Relaxed structures from a DFT study of interstitial Na at the Si core of the basal 90° Shockley partial in SiC (P63mc)

They can include metastable forms and reference structures, such as a clean host or a free molecule. Learned potentials proposed many of the starting structures, and made any amorphous part.

The defect in the dipole's cell (C448NaSi448, charge +2, net moment 1 μB), relaxed in r2SCAN:
897
Lattice="19.5527 -20.1928 -1.5565 17.7566 20.1928 1.5522 0 0 12.3107" pbc="T T T"
Si 8.973 -2.385 -0.185
C 8.889 -5.502 -0.063
C 17.585 -17.964 -0.011
Si 19.379 -17.34 -0.007
C 19.457 -15.448 -0.009
Si 15.947 -14.789 -0.008
Si 21.247 -14.823 -0.01
C 15.971 -12.902 -0.01
C 21.284 -12.921 -0.013
Si 14.209 -12.268 -0.01
Si 19.514 -12.287 -0.011
Si 24.854 -12.314 -0.02
C 14.204 -10.399 -0.012
C 19.52 -10.396 -0.012
C 24.865 -10.4 -0.014
Si 12.429 -9.786 -0.014
Si 17.742 -9.765 -0.011
Si 23.084 -9.761 -0.012
Si 28.435 -9.772 -0.017
C 12.41 -7.915 -0.019
C 17.719 -7.873 -0.011
C 23.076 -7.847 -0.01
C 28.446 -7.84 -0.011
Si 8.882 -7.349 -0.035
Si 14.169 -7.28 -0.012
Si 19.486 -7.244 -0.01
Si 24.858 -7.211 -0.01
Si 30.242 -7.225 -0.02
C 14.128 -5.405 -0.009
C 19.432 -5.352 -0.009
C 24.832 -5.291 -0.006
C 30.273 -5.305 -0.025
Si 10.643 -4.885 -0.019
Si 5.41 -4.811 -0.021
Si 15.87 -4.748 -0.008
Si 21.193 -4.712 -0.013
Si 32.097 -4.704 -0.012
Si 26.624 -4.644 0.025
C 10.652 -3.055 -0.009
C 5.492 -2.925 -0.019
C 15.769 -2.857 -0.001
C 21.072 -2.813 -0.021
C 32.187 -2.793 -0.019
Si 13.983 -2.253 0.002
Si 3.793 -2.237 0.011
Si 19.249 -2.198 -0.012
Si 24.639 -2.124 0.006
Si 30.417 -2.131 -0.036
C 13.78 -0.366 0.026
C 19.043 -0.312 -0.01
C 36.015 -0.304 -0.004
C 26.589 -2.693 0.079
C 4.056 -0.345 0.073
Si 5.935 0.243 0.124
Si 11.986 0.229 0.07
Si 27.19 0.559 0.38
Si 9.404 0.204 1.201
Si 24.938 0.63 1.329
C 8.072 -3.027 1.362
C 8.966 2.095 1.413
C 20.235 -17.979 1.536
C 22.121 -15.466 1.53
C 16.811 -15.43 1.53
Si 23.922 -14.853 1.522
Si 18.591 -14.805 1.529
C 13.328 -12.875 1.53
C 18.624 -12.911 1.528
C 23.954 -12.94 1.521
Si 16.86 -12.277 1.528
Si 22.179 -12.298 1.526
C 11.549 -10.407 1.527
C 16.86 -10.396 1.527
C 22.19 -10.396 1.527
C 27.54 -10.413 1.522
Si 9.772 -9.801 1.524
Si 15.084 -9.773 1.527
Si 20.407 -9.765 1.528
Si 25.761 -9.763 1.525
C 9.764 -7.94 1.511
C 15.061 -7.892 1.525
C 20.388 -7.864 1.529
C 25.764 -7.836 1.529
Si 11.528 -7.322 1.526
Si 16.821 -7.256 1.528
Si 22.162 -7.235 1.529
Si 27.555 -7.207 1.532
C 6.257 -5.454 1.516
C 11.508 -5.462 1.529
C 16.769 -5.371 1.531
C 22.112 -5.337 1.529
C 27.568 -5.28 1.543
Si 8.03 -4.875 1.457
Si 13.239 -4.785 1.529
Si 18.52 -4.727 1.53
Si 23.882 -4.702 1.525
Si 29.412 -4.698 1.532
C 2.892 -2.87 1.542
C 13.165 -2.896 1.54
C 18.406 -2.833 1.531
C 23.744 -2.799 1.513
C 29.529 -2.797 1.526
Si 6.373 -2.357 1.526
Si 11.393 -2.31 1.525
Si 16.601 -2.216 1.539
Si 21.903 -2.176 1.52
Si 27.774 -2.21 1.546
Si 33.136 -2.181 1.531
C 21.676 -0.29 1.514
C 33.377 -0.285 1.508
Si 19.87 0.332 1.53
Si 35.181 0.338 1.529
Si 29.973 0.406 1.533
C 14.378 2.178 1.548
C 19.716 2.223 1.537
C 24.891 2.44 1.541
Si 5.185 2.796 1.545
Si 10.75 2.756 1.515
Si 16.146 2.823 1.543
Si 21.452 2.876 1.535
C 5.249 4.697 1.536
C 10.687 4.659 1.53
C 16.065 4.713 1.541
C 21.391 4.755 1.541
C 31.926 4.784 1.547
Si 7.057 5.305 1.508
Si 12.467 5.314 1.538
Si 17.832 5.358 1.54
Si 23.137 5.419 1.548
C 7.077 7.228 1.526
C 12.444 7.225 1.54
C 17.797 7.252 1.541
C 23.116 7.29 1.546
C 28.425 7.328 1.544
Si 10.655 7.848 1.537
Si 16.011 7.869 1.542
Si 21.337 7.894 1.543
Si 26.649 7.925 1.548
C 10.66 9.768 1.541
C 16.007 9.764 1.543
C 21.328 9.769 1.542
C 26.643 9.781 1.538
Si 14.231 10.398 1.543
Si 19.557 10.399 1.543
Si 24.866 10.389 1.539
C 14.254 12.306 1.546
C 19.572 12.288 1.544
C 24.866 12.254 1.535
Si 16.044 12.926 1.546
Si 21.348 12.901 1.542
C 16.1 14.823 1.549
C 21.391 14.782 1.543
Si 17.898 15.448 1.55
C 11.153 -0.421 1.591
C 1.347 -0.317 1.553
C 16.385 -0.331 1.555
Si 3.157 0.303 1.569
Si 14.562 0.285 1.581
C 3.355 2.194 1.552
C 30.098 2.295 1.563
Si 31.875 2.905 1.551
Si 26.662 3.01 1.607
C 26.664 4.854 1.576
Si 28.426 5.471 1.551
C 18.01 17.346 1.556
Si 16.266 17.992 1.554
C 28.23 -0.237 1.726
C 6.745 -0.522 1.759
C 8.276 -0.526 2.472
Na 26.346 -0.67 2.642
Si 8.808 -2.356 2.905
Si 8.882 -7.336 3.045
C 8.878 -5.478 3.02
Si 10.617 -4.829 3.049
C 30.848 -0.25 3.026
C 24.307 -0.224 2.997
Si 7.942 2.718 2.971
C 7.954 4.641 3.026
C 17.581 -17.963 3.07
Si 19.375 -17.339 3.072
C 19.455 -15.447 3.069
Si 15.96 -14.773 3.07
Si 21.245 -14.822 3.067
C 15.98 -12.893 3.069
C 21.283 -12.921 3.065
Si 14.212 -12.27 3.07
Si 19.513 -12.288 3.067
Si 24.856 -12.317 3.058
C 14.207 -10.401 3.068
C 19.519 -10.397 3.067
C 24.867 -10.402 3.064
Si 12.432 -9.79 3.065
Si 17.741 -9.766 3.067
Si 23.083 -9.763 3.066
Si 28.435 -9.771 3.064
C 12.417 -7.924 3.059
C 17.717 -7.874 3.068
C 23.074 -7.85 3.068
C 28.446 -7.839 3.074
Si 14.171 -7.281 3.063
Si 19.485 -7.245 3.068
Si 24.855 -7.215 3.068
Si 30.242 -7.224 3.078
C 14.131 -5.406 3.064
C 19.43 -5.354 3.069
C 24.826 -5.296 3.069
C 30.274 -5.303 3.089
Si 5.411 -4.816 3.065
Si 15.87 -4.746 3.07
Si 21.191 -4.715 3.068
Si 26.628 -4.666 3.08
Si 32.102 -4.708 3.077
C 5.497 -2.939 3.073
C 10.574 -2.936 3.055
C 15.767 -2.853 3.076
C 21.07 -2.817 3.067
C 26.596 -2.76 3.079
C 32.2 -2.808 3.084
Si 3.788 -2.247 3.082
Si 13.974 -2.247 3.084
Si 19.247 -2.199 3.071
Si 24.542 -2.202 3.063
Si 30.445 -2.12 3.081
C 13.695 -0.366 3.139
C 3.973 -0.349 3.112
C 19.038 -0.314 3.069
C 36.008 -0.303 3.08
Si 5.767 0.241 3.147
Si 0.513 0.322 3.097
Si 17.234 0.313 3.083
Si 22.489 0.371 3.052
Si 32.594 0.364 3.06
C 6.069 2.131 3.068
C 11.66 2.12 3.085
C 17.064 2.205 3.08
C 22.336 2.255 3.078
C 32.723 2.258 3.081
Si 2.493 2.831 3.094
Si 13.449 2.782 3.088
Si 18.814 2.847 3.076
Si 34.5 2.876 3.08
Si 24.044 2.954 3.102
Si 29.304 3.029 3.096
C 13.375 4.68 3.079
C 18.737 4.732 3.078
C 24.023 4.814 3.1
C 29.308 4.866 3.085
Si 9.758 5.276 3.064
Si 15.153 5.335 3.081
Si 20.492 5.38 3.08
Si 25.776 5.459 3.108
Si 31.081 5.45 3.085
C 9.758 7.206 3.074
C 15.122 7.238 3.081
C 20.461 7.266 3.081
C 25.768 7.318 3.091
Si 7.978 7.857 3.069
Si 13.333 7.857 3.081
Si 18.68 7.881 3.08
Si 23.99 7.913 3.085
Si 29.312 7.927 3.084
C 13.334 9.764 3.083
C 18.672 9.767 3.081
C 23.982 9.775 3.079
Si 11.556 10.41 3.081
Si 16.899 10.398 3.082
Si 22.209 10.395 3.08
C 11.573 12.336 3.085
C 16.92 12.297 3.084
C 22.217 12.273 3.08
Si 13.372 12.942 3.085
Si 18.702 12.918 3.084
Si 23.99 12.872 3.073
C 13.419 14.846 3.087
C 18.756 14.808 3.087
Si 20.542 15.428 3.085
Si 15.232 15.462 3.089
C 15.339 17.363 3.091
Si 18.917 17.979 3.096
Si 11.816 0.22 3.186
C 27.547 2.398 3.154
Si 28.03 0.653 3.537
Si 8.339 0.214 4.293
C 8.058 -3.006 4.496
Si 30.065 0.557 4.507
C 8.795 2.081 4.503
C 20.232 -17.978 4.611
C 22.12 -15.464 4.605
C 16.808 -15.433 4.609
Si 23.921 -14.851 4.598
Si 18.589 -14.807 4.609
C 13.323 -12.886 4.608
C 18.624 -12.912 4.607
C 23.953 -12.939 4.597
Si 16.859 -12.277 4.608
Si 22.179 -12.298 4.603
C 11.549 -10.408 4.604
C 16.859 -10.396 4.608
C 22.19 -10.396 4.605
C 27.539 -10.414 4.6
Si 9.773 -9.803 4.598
Si 15.084 -9.771 4.606
Si 20.407 -9.764 4.606
Si 25.761 -9.763 4.603
C 9.765 -7.943 4.584
C 15.06 -7.89 4.605
C 20.389 -7.863 4.607
C 25.761 -7.835 4.608
Si 11.527 -7.319 4.589
Si 16.821 -7.256 4.607
Si 22.163 -7.234 4.607
Si 27.548 -7.199 4.616
C 6.258 -5.46 4.597
C 11.506 -5.457 4.582
C 16.768 -5.371 4.608
C 22.116 -5.334 4.608
C 27.541 -5.262 4.63
Si 8.021 -4.866 4.556
Si 13.245 -4.797 4.603
Si 18.52 -4.728 4.609
Si 23.889 -4.699 4.615
Si 29.348 -4.627 4.61
C 2.893 -2.865 4.622
C 13.179 -2.917 4.612
C 18.405 -2.834 4.612
C 23.767 -2.791 4.627
C 29.352 -2.638 4.607
Si 11.412 -2.363 4.625
Si 6.378 -2.298 4.609
Si 16.602 -2.216 4.616
Si 21.908 -2.176 4.611
Si 33.145 -2.18 4.615
C 1.36 -0.317 4.646
C 16.399 -0.331 4.622
C 21.666 -0.294 4.586
C 33.374 -0.284 4.617
Si 14.588 0.288 4.639
Si 19.866 0.331 4.605
Si 35.174 0.339 4.623
Si 25.067 0.421 4.616
C 3.369 2.189 4.636
C 14.394 2.18 4.622
C 19.71 2.222 4.616
C 24.951 2.303 4.625
C 30.167 2.409 4.629
Si 10.681 2.683 4.598
Si 5.204 2.781 4.629
Si 16.154 2.826 4.619
Si 21.445 2.875 4.617
Si 31.918 2.954 4.623
C 10.654 4.618 4.61
C 5.256 4.687 4.616
C 16.069 4.714 4.618
C 21.387 4.756 4.62
C 26.66 4.843 4.649
C 31.95 4.818 4.622
Si 7.064 5.291 4.588
Si 12.45 5.294 4.615
Si 17.835 5.359 4.618
Si 23.13 5.43 4.627
Si 28.426 5.46 4.633
C 7.08 7.22 4.604
C 12.436 7.214 4.617
C 17.798 7.253 4.619
C 23.112 7.297 4.624
C 28.425 7.321 4.624
Si 10.653 7.849 4.614
Si 16.012 7.87 4.619
Si 21.335 7.897 4.621
Si 26.65 7.924 4.627
C 10.659 9.768 4.619
C 16.008 9.765 4.621
C 21.326 9.771 4.619
C 26.643 9.779 4.616
Si 14.231 10.4 4.621
Si 19.556 10.399 4.621
Si 24.867 10.391 4.617
C 14.254 12.309 4.624
C 19.571 12.288 4.622
C 24.867 12.258 4.612
Si 16.044 12.927 4.624
Si 21.347 12.9 4.62
C 16.1 14.823 4.627
C 21.39 14.78 4.622
Si 17.898 15.45 4.627
C 18.009 17.349 4.634
Si 16.264 17.992 4.633
Si 27.413 -2.103 4.686
C 6.594 -0.402 4.688
Si 3.183 0.298 4.67
Si 26.665 2.992 4.676
C 11.022 -0.534 4.835
C 26.912 -0.218 4.778
C 9.481 -0.554 5.513
Si 8.973 -2.385 5.97
C 17.58 -17.964 6.148
C 19.456 -15.449 6.148
Si 15.944 -14.791 6.146
Si 21.247 -14.824 6.146
C 15.97 -12.904 6.145
C 21.284 -12.922 6.144
Si 14.207 -12.271 6.145
Si 19.513 -12.288 6.145
Si 24.854 -12.314 6.136
C 14.204 -10.401 6.144
C 19.52 -10.396 6.145
C 24.865 -10.401 6.142
Si 12.429 -9.786 6.142
Si 17.742 -9.765 6.146
Si 23.083 -9.761 6.144
Si 28.435 -9.771 6.141
C 12.411 -7.915 6.137
C 17.718 -7.873 6.146
C 23.075 -7.848 6.146
C 28.446 -7.84 6.149
Si 8.883 -7.349 6.12
Si 14.169 -7.281 6.143
Si 19.486 -7.244 6.146
Si 24.857 -7.211 6.148
Si 30.239 -7.218 6.14
C 8.889 -5.502 6.092
C 14.128 -5.405 6.146
C 19.431 -5.353 6.147
C 30.266 -5.295 6.136
Si 10.643 -4.885 6.136
Si 5.41 -4.811 6.134
Si 15.87 -4.748 6.148
Si 21.192 -4.713 6.148
Si 32.09 -4.699 6.145
C 10.652 -3.055 6.146
C 5.492 -2.925 6.137
C 32.172 -2.789 6.142
Si 30.393 -2.12 6.132
C 24.224 -0.264 6.104
C 30.67 -0.224 6.098
Si 22.468 0.356 6.129
Si 32.524 0.375 6.135
C 11.686 2.121 6.141
C 22.34 2.249 6.148
Si 7.953 2.722 6.09
C 7.958 4.644 6.125
Si 9.759 5.28 6.144
Si 7.978 7.857 6.146
Si 19.377 -17.34 6.151
C 24.829 -5.292 6.154
Si 26.618 -4.637 6.185
C 15.77 -2.857 6.155
C 21.07 -2.815 6.151
C 26.563 -2.689 6.243
Si 13.983 -2.253 6.157
Si 3.793 -2.237 6.167
Si 19.248 -2.199 6.152
Si 24.635 -2.124 6.171
C 13.78 -0.366 6.181
C 4.056 -0.345 6.228
C 19.042 -0.313 6.155
C 36.009 -0.304 6.16
Si 11.986 0.229 6.225
Si 0.505 0.324 6.173
Si 17.227 0.312 6.166
C 6.099 2.14 6.184
C 17.061 2.204 6.162
C 32.709 2.258 6.162
C 27.518 2.357 6.22
Si 2.489 2.834 6.169
Si 13.46 2.794 6.152
Si 18.814 2.845 6.158
Si 24.052 2.95 6.152
Si 34.494 2.873 6.162
Si 29.276 2.961 6.175
C 13.38 4.687 6.154
C 18.736 4.731 6.158
C 24.024 4.811 6.157
C 29.294 4.825 6.17
Si 15.156 5.338 6.155
Si 20.492 5.379 6.159
Si 31.068 5.434 6.161
Si 25.776 5.455 6.179
C 9.759 7.208 6.152
C 15.123 7.239 6.157
C 20.461 7.265 6.16
C 25.768 7.316 6.167
Si 13.334 7.856 6.155
Si 18.679 7.881 6.159
Si 23.99 7.912 6.162
Si 29.311 7.927 6.161
C 13.335 9.762 6.158
C 18.672 9.766 6.16
C 23.983 9.774 6.157
Si 11.558 10.405 6.159
Si 16.898 10.398 6.16
Si 22.21 10.395 6.158
C 11.579 12.325 6.165
C 16.92 12.297 6.163
C 22.217 12.272 6.158
Si 13.374 12.94 6.165
Si 18.702 12.919 6.162
Si 23.991 12.869 6.153
C 13.424 14.843 6.17
C 18.756 14.809 6.165
Si 20.543 15.431 6.164
Si 15.234 15.461 6.168
C 15.344 17.362 6.173
Si 18.918 17.98 6.177
Si 5.935 0.243 6.279
Si 27.164 0.545 6.51
Si 9.404 0.204 7.356
C 8.072 -3.027 7.518
Si 8.03 -4.875 7.612
Si 25.066 0.542 7.555
C 8.966 2.095 7.568
C 20.234 -17.98 7.691
C 22.121 -15.466 7.686
C 16.805 -15.432 7.686
Si 23.922 -14.853 7.678
Si 18.588 -14.806 7.685
C 13.324 -12.884 7.685
C 18.622 -12.912 7.684
C 23.954 -12.94 7.677
Si 16.857 -12.28 7.683
Si 22.179 -12.297 7.682
C 11.549 -10.409 7.682
C 16.859 -10.398 7.683
C 22.191 -10.395 7.683
C 27.54 -10.413 7.678
Si 9.772 -9.802 7.679
Si 15.084 -9.774 7.683
Si 20.408 -9.764 7.684
Si 25.761 -9.762 7.681
C 9.764 -7.941 7.666
C 15.061 -7.893 7.681
C 20.39 -7.862 7.685
C 25.763 -7.836 7.685
Si 11.528 -7.322 7.681
Si 16.821 -7.256 7.684
Si 22.165 -7.231 7.685
Si 27.551 -7.2 7.689
C 6.257 -5.454 7.671
C 11.508 -5.463 7.684
C 16.769 -5.372 7.687
C 22.118 -5.332 7.686
C 27.559 -5.272 7.701
Si 13.239 -4.785 7.684
Si 18.52 -4.728 7.687
Si 23.889 -4.683 7.69
Si 29.388 -4.67 7.687
C 2.892 -2.87 7.697
C 13.165 -2.896 7.696
C 18.404 -2.835 7.69
C 23.775 -2.782 7.692
C 29.456 -2.764 7.688
Si 6.374 -2.357 7.681
Si 11.393 -2.31 7.68
Si 16.6 -2.216 7.696
Si 21.928 -2.177 7.688
Si 33.123 -2.182 7.687
C 11.153 -0.421 7.747
C 1.348 -0.317 7.709
C 16.383 -0.331 7.712
C 21.687 -0.293 7.684
C 33.348 -0.283 7.676
Si 3.157 0.303 7.725
Si 14.561 0.285 7.737
Si 19.879 0.331 7.694
Si 35.169 0.34 7.692
Si 29.931 0.405 7.668
C 3.355 2.194 7.708
C 14.377 2.178 7.704
C 19.72 2.222 7.695
C 30.086 2.289 7.713
C 24.91 2.39 7.699
Si 5.185 2.796 7.7
Si 10.75 2.756 7.67
Si 16.146 2.823 7.699
Si 21.458 2.872 7.692
Si 31.866 2.902 7.699
Si 26.656 3.008 7.741
C 5.249 4.697 7.691
C 10.687 4.659 7.685
C 16.064 4.713 7.696
C 21.392 4.753 7.698
C 31.921 4.781 7.7
C 26.664 4.852 7.727
Si 7.057 5.305 7.664
Si 12.467 5.314 7.694
Si 17.831 5.358 7.696
Si 23.139 5.414 7.704
Si 28.426 5.466 7.703
C 7.077 7.228 7.682
C 12.443 7.225 7.695
C 17.796 7.252 7.697
C 23.116 7.288 7.701
C 28.426 7.324 7.7
Si 10.655 7.848 7.693
Si 16.011 7.87 7.697
Si 21.337 7.894 7.698
Si 26.65 7.924 7.704
C 10.659 9.768 7.697
C 16.007 9.764 7.699
C 21.328 9.768 7.697
C 26.644 9.78 7.693
Si 14.231 10.398 7.699
Si 19.557 10.398 7.698
Si 24.867 10.389 7.695
C 14.254 12.306 7.703
C 19.573 12.288 7.7
C 24.866 12.254 7.69
Si 16.044 12.927 7.703
Si 21.348 12.901 7.697
C 16.1 14.823 7.706
C 21.391 14.782 7.699
Si 17.897 15.449 7.706
C 18.008 17.347 7.713
Si 16.264 17.992 7.711
Si 27.662 -2.11 7.755
C 6.746 -0.522 7.914
C 28.164 -0.243 7.861
C 8.277 -0.526 8.627
Si 8.808 -2.356 9.061
C 24.419 -0.237 9.149
Si 7.942 2.718 9.127
C 17.577 -17.964 9.224
Si 19.374 -17.339 9.227
C 19.453 -15.448 9.224
Si 15.952 -14.781 9.225
Si 21.245 -14.822 9.223
C 15.974 -12.899 9.224
C 21.282 -12.921 9.22
Si 14.208 -12.273 9.225
Si 19.512 -12.287 9.222
Si 24.856 -12.316 9.213
C 14.206 -10.404 9.222
C 19.52 -10.396 9.223
C 24.867 -10.402 9.219
Si 12.431 -9.791 9.22
Si 17.741 -9.766 9.223
Si 23.085 -9.76 9.221
Si 28.434 -9.769 9.219
C 12.417 -7.925 9.215
C 17.718 -7.874 9.223
C 23.077 -7.846 9.223
C 28.444 -7.836 9.228
Si 8.882 -7.336 9.2
Si 14.171 -7.282 9.218
Si 19.486 -7.244 9.223
Si 24.859 -7.208 9.223
Si 30.239 -7.218 9.23
C 8.878 -5.478 9.175
C 14.13 -5.406 9.219
C 19.432 -5.353 9.225
C 24.834 -5.29 9.224
C 30.266 -5.295 9.238
Si 5.411 -4.816 9.22
Si 10.617 -4.829 9.204
Si 15.869 -4.746 9.225
Si 21.194 -4.712 9.224
Si 32.093 -4.705 9.23
Si 26.624 -4.633 9.229
C 5.498 -2.939 9.228
C 10.574 -2.936 9.211
C 15.764 -2.854 9.232
C 21.076 -2.818 9.223
C 32.182 -2.8 9.236
C 26.58 -2.688 9.231
Si 3.789 -2.247 9.237
Si 13.973 -2.247 9.24
Si 19.252 -2.2 9.227
Si 24.683 -2.125 9.198
Si 30.409 -2.137 9.229
C 19.036 -0.316 9.223
C 30.768 -0.252 9.192
C 36.006 -0.303 9.235
Si 17.234 0.312 9.238
Si 22.54 0.366 9.199
Si 32.567 0.375 9.224
C 6.069 2.131 9.223
C 11.659 2.12 9.241
C 17.065 2.205 9.235
C 22.352 2.25 9.232
C 32.704 2.258 9.239
Si 2.493 2.831 9.25
Si 13.448 2.782 9.244
Si 18.815 2.847 9.23
Si 24.062 2.943 9.247
Si 34.493 2.876 9.237
Si 29.28 3.002 9.24
C 7.954 4.641 9.181
C 13.375 4.681 9.235
C 18.737 4.732 9.233
C 29.297 4.845 9.241
Si 9.758 5.276 9.22
Si 15.153 5.335 9.236
Si 20.492 5.38 9.234
Si 31.071 5.44 9.238
C 9.758 7.205 9.23
C 15.121 7.238 9.236
C 20.461 7.266 9.236
C 25.768 7.315 9.246
Si 7.978 7.857 9.225
Si 13.332 7.857 9.236
Si 18.679 7.881 9.235
Si 23.991 7.913 9.239
Si 29.311 7.925 9.238
C 13.333 9.765 9.238
C 18.672 9.767 9.237
C 23.983 9.775 9.234
Si 11.555 10.411 9.236
Si 16.899 10.398 9.237
Si 22.21 10.395 9.235
C 11.572 12.339 9.24
C 16.921 12.297 9.24
C 22.217 12.273 9.235
Si 13.371 12.944 9.24
Si 18.702 12.918 9.239
Si 23.99 12.872 9.229
C 13.416 14.849 9.242
C 18.757 14.808 9.243
Si 20.543 15.428 9.24
Si 15.229 15.463 9.244
C 15.331 17.366 9.247
C 13.693 -0.366 9.294
C 3.974 -0.35 9.267
Si 5.768 0.241 9.302
Si 11.815 0.22 9.342
Si 0.513 0.322 9.252
C 27.522 2.377 9.297
C 24.028 4.807 9.252
Si 25.778 5.455 9.261
Si 18.918 17.979 9.252
Si 27.81 0.579 9.515
Si 8.339 0.214 10.449
C 9.765 -7.943 10.739
Si 11.527 -7.319 10.744
C 11.506 -5.457 10.737
Si 8.021 -4.866 10.711
C 8.058 -3.006 10.651
C 21.679 -0.294 10.722
Si 19.872 0.331 10.75
Si 25.12 0.412 10.729
Si 30.043 0.543 10.69
C 8.795 2.081 10.658
Si 7.064 5.291 10.743
C 20.233 -17.978 10.764
C 22.12 -15.464 10.76
C 16.806 -15.433 10.764
Si 23.921 -14.851 10.752
Si 18.589 -14.807 10.764
C 13.322 -12.888 10.764
C 18.623 -12.913 10.762
C 23.953 -12.939 10.752
Si 16.858 -12.279 10.763
Si 22.179 -12.297 10.758
C 11.549 -10.408 10.759
C 16.859 -10.397 10.762
C 22.191 -10.395 10.76
C 27.539 -10.414 10.754
Si 9.773 -9.803 10.754
Si 15.084 -9.772 10.76
Si 20.409 -9.762 10.761
Si 25.761 -9.762 10.758
C 15.061 -7.89 10.759
C 20.392 -7.86 10.762
C 25.762 -7.834 10.762
Si 16.821 -7.256 10.761
Si 22.168 -7.228 10.762
Si 27.547 -7.194 10.766
C 6.258 -5.461 10.753
C 16.768 -5.371 10.763
C 22.125 -5.325 10.762
C 27.539 -5.252 10.778
Si 13.245 -4.797 10.758
Si 18.52 -4.728 10.763
Si 23.901 -4.677 10.759
Si 29.347 -4.628 10.766
C 2.894 -2.865 10.777
C 13.179 -2.918 10.768
C 18.403 -2.835 10.764
C 23.812 -2.767 10.753
C 29.35 -2.644 10.766
Si 11.412 -2.363 10.781
Si 6.378 -2.298 10.764
Si 16.601 -2.217 10.769
Si 21.937 -2.176 10.753
Si 33.143 -2.182 10.763
Si 27.411 -2.083 10.815
C 6.594 -0.402 10.844
C 1.363 -0.317 10.798
C 16.397 -0.331 10.776
C 33.364 -0.284 10.764
Si 3.185 0.298 10.824
Si 14.587 0.287 10.794
Si 35.174 0.339 10.774
C 3.37 2.188 10.791
C 14.393 2.18 10.777
C 19.714 2.222 10.767
C 24.957 2.297 10.782
C 30.121 2.376 10.785
Si 10.681 2.683 10.754
Si 5.205 2.781 10.784
Si 16.154 2.826 10.774
Si 21.449 2.874 10.764
Si 31.898 2.94 10.781
Si 26.665 2.989 10.834
C 10.654 4.618 10.765
C 5.256 4.687 10.771
C 16.069 4.715 10.773
C 21.389 4.756 10.772
C 26.663 4.838 10.803
C 31.934 4.804 10.778
Si 12.45 5.294 10.771
Si 17.834 5.359 10.773
Si 23.131 5.433 10.774
Si 28.426 5.456 10.789
C 7.08 7.22 10.759
C 12.435 7.214 10.772
C 17.798 7.253 10.774
C 23.112 7.299 10.776
C 28.426 7.317 10.779
Si 10.652 7.849 10.769
Si 16.012 7.87 10.774
Si 21.334 7.898 10.775
Si 26.651 7.922 10.781
C 10.658 9.769 10.773
C 16.008 9.765 10.776
C 21.326 9.771 10.774
C 26.643 9.777 10.771
Si 14.231 10.4 10.775
Si 19.556 10.399 10.776
Si 24.868 10.39 10.772
C 14.254 12.309 10.778
C 19.572 12.288 10.777
C 24.867 12.258 10.767
Si 16.045 12.928 10.778
Si 21.347 12.9 10.775
C 16.1 14.824 10.781
C 21.39 14.78 10.777
Si 17.898 15.45 10.782
C 18.009 17.349 10.788
Si 16.263 17.992 10.786
C 26.956 -0.223 10.941
C 11.021 -0.534 10.99
C 9.481 -0.554 11.668
C 24.221 -0.258 12.212
Si 7.953 2.722 12.246
C 30.674 -0.231 12.25
Si 0.508 0.323 12.324
Si 17.227 0.313 12.317
Si 22.457 0.36 12.26
Si 32.539 0.375 12.291
C 6.1 2.14 12.34
C 11.686 2.121 12.296
C 17.062 2.205 12.315
C 22.339 2.253 12.3
C 32.703 2.257 12.314
Si 2.49 2.834 12.324
Si 13.46 2.794 12.307
Si 18.814 2.845 12.31
Si 34.494 2.873 12.317
Si 24.044 2.973 12.29
Si 29.267 2.96 12.349
C 7.958 4.644 12.281
C 13.38 4.688 12.31
C 18.737 4.731 12.312
C 24.021 4.824 12.306
C 29.293 4.823 12.328
Si 9.759 5.28 12.299
Si 15.156 5.338 12.31
Si 20.493 5.38 12.312
Si 31.066 5.432 12.321
Si 25.779 5.456 12.335
C 9.759 7.208 12.307
C 15.123 7.239 12.312
C 20.461 7.266 12.314
C 25.769 7.315 12.322
Si 7.978 7.857 12.301
Si 13.334 7.856 12.31
Si 18.68 7.881 12.314
Si 23.99 7.912 12.316
Si 29.311 7.927 12.316
C 13.335 9.762 12.313
C 18.672 9.767 12.315
C 23.983 9.774 12.312
Si 11.558 10.405 12.312
Si 16.898 10.398 12.315
Si 22.21 10.395 12.313
C 11.579 12.325 12.315
C 16.92 12.298 12.317
C 22.217 12.272 12.313
Si 13.374 12.94 12.318
Si 18.702 12.919 12.317
Si 23.991 12.869 12.308
C 13.424 14.844 12.32
C 18.756 14.809 12.32
Si 20.543 15.431 12.319
Si 15.234 15.461 12.321
C 15.343 17.363 12.324
Si 18.919 17.98 12.331
C 27.51 2.364 12.389
